Relaxed structures: Fm-3m Cu(100) on P42/mnm NiF2(100)

9 cells of Cu(100) on 4 of NiF2(100), with [01-2] along [01-2]; the film is strained by +2.9% and −4.3% in the plane and +1.3% along its normal. The learned potential PET-MAD placed the film on the substrate, for up to three pairs of terminations. DFT then relaxed up to 6 Å on each side of the interface, with the rest of the substrate held and the rest of the film rigid, and the same atoms of each slab alone.

The strained slab of Fm-3m Cu(100) alone (Cu63), relaxed in r2SCAN+rVV10:
63
Lattice="6.1155 4.6184 0 -6.1155 4.6184 0 0 0 24" pbc="T T F"
Cu 0.081 1.689 6.637
Cu -1.956 3.228 6.637
Cu 1.438 3.743 6.637
Cu 4.844 4.251 6.637
Cu -3.995 4.768 6.637
Cu -0.601 5.283 6.637
Cu 2.805 5.791 6.637
Cu -2.638 6.821 6.637
Cu 0.765 7.331 6.637
Cu -1.614 1.431 8.386
Cu 1.779 1.947 8.384
Cu -3.653 2.971 8.385
Cu -0.259 3.486 8.385
Cu 3.141 3.998 8.384
Cu -5.691 4.511 8.386
Cu -2.298 5.025 8.386
Cu 1.102 5.537 8.383
Cu -0.936 7.077 8.386
Cu 0.083 1.689 10.199
Cu -1.956 3.228 10.199
Cu 1.442 3.742 10.198
Cu 4.84 4.255 10.198
Cu -3.994 4.768 10.199
Cu -0.597 5.282 10.198
Cu 2.801 5.794 10.198
Cu -2.636 6.822 10.198
Cu 0.763 7.333 10.199
Cu -1.615 1.433 12.002
Cu 1.782 1.946 12.002
Cu -3.654 2.972 12.002
Cu -0.257 3.486 12.002
Cu 3.141 3.999 12.002
Cu -5.692 4.512 12.002
Cu -2.295 5.025 12.002
Cu 1.102 5.538 12.002
Cu -0.936 7.078 12.002
Cu 0.082 1.69 13.781
Cu -1.957 3.23 13.781
Cu 1.441 3.743 13.781
Cu 4.838 4.256 13.781
Cu -3.995 4.769 13.781
Cu -0.598 5.282 13.781
Cu 2.8 5.795 13.781
Cu -2.636 6.822 13.781
Cu 0.761 7.335 13.781
Cu -1.618 1.43 15.579
Cu 1.78 1.943 15.579
Cu -3.656 2.969 15.579
Cu -0.259 3.482 15.579
Cu 3.139 3.996 15.579
Cu -5.695 4.509 15.579
Cu -2.297 5.022 15.579
Cu 1.101 5.535 15.579
Cu -0.938 7.075 15.579
Cu 0.081 1.686 17.321
Cu -1.957 3.225 17.321
Cu 1.44 3.738 17.321
Cu 4.838 4.252 17.321
Cu -3.996 4.765 17.321
Cu -0.598 5.278 17.321
Cu 2.799 5.791 17.321
Cu -2.637 6.817 17.321
Cu 0.761 7.33 17.321
